Mo15Ru (Pm-3m)

This crystal was built from Ta15Ru (Pm-3m; itself a constructed crystal) by replacing Ta by Mo.

Method
Structure relaxed by r2SCAN in the program VASP. Relaxed separately: PBEsol (VASP), the machine-learned potential PET-OMat-S and SG4 (VASP).

Computing times, on virtual CPUs of a shared Intel Xeon server
Method | k-points | One run
r2SCAN (VASP) | 5×5×5 | not given
PBEsol (VASP) | 5×5×5 | not given
SG4 (VASP) | 5×5×5 | not given
PET-OMat-S | n/a | under 1 s on 1 CPU
PBEsol+DMFT (w2dynamics) | 6×6×6 | 16 min on 16 CPUs
One run is the wall time to compute the 16-atom cell from scratch, at fixed geometry with those k-points, plus any analysis of its bands, orbitals and charges, which differs between methods. DMFT's k-points and times are for primitive cells, which can have fewer atoms, and one run covers its bands and all the iterations of its loop.

SG4 is a GGA for solids, built on the semiclassical atom's expansion to fourth order. The density of states is a broadened average over interpolated bands, and can be 20% or more from the value at the Fermi level itself.

Structure
{"space_group": "Pm-3m (No. 221)", "abc_angstrom": [6.291, 6.291, 6.291], "angles": [90, 90, 90], "sites": [["Ru", "1b", 0.5, 0.5, 0.5], ["Mo", "1a", 0, 0, 0], ["Mo", "3c", 0, 0.5, 0.5], ["Mo", "3d", 0, 0, 0.5], ["Mo", "8g", 0.2481, 0.2481, 0.2481]]}

Stability
At 0 K, PET-OMat-S finds no imaginary vibration at the zone centre. In r2SCAN it is unstable against its elements.

Properties
Formation energy (eV/atom): r2SCAN gives 0.037, PBEsol gives 0.034, PET-OMat-S gives 0.034, SG4 gives 0.036
Volume per atom (Å³): r2SCAN gives 15.56, PBEsol gives 15.23, PET-OMat-S gives 15.68, SG4 gives 15.24
Bulk modulus (GPa): PET-OMat-S gives 246
Density of states within 0.4 eV of E_F (states/eV per atom): r2SCAN gives 0.76, PBEsol gives 0.80, SG4 gives 0.79

It has no band gap in r2SCAN, and the states at the Fermi level are mainly Mo d. Dynamical mean-field theory (PBEsol+DMFT in w2dynamics; U = 3.2 eV and J = 0.53 eV on Mo d; U = 4.7 eV and J = 0.62 eV on Ru d) describes the paramagnet at 600 K. Such results depend on U and J. The paramagnet is a Fermi liquid. It has a mass enhancement of 1.1 and no large unscreened d moment.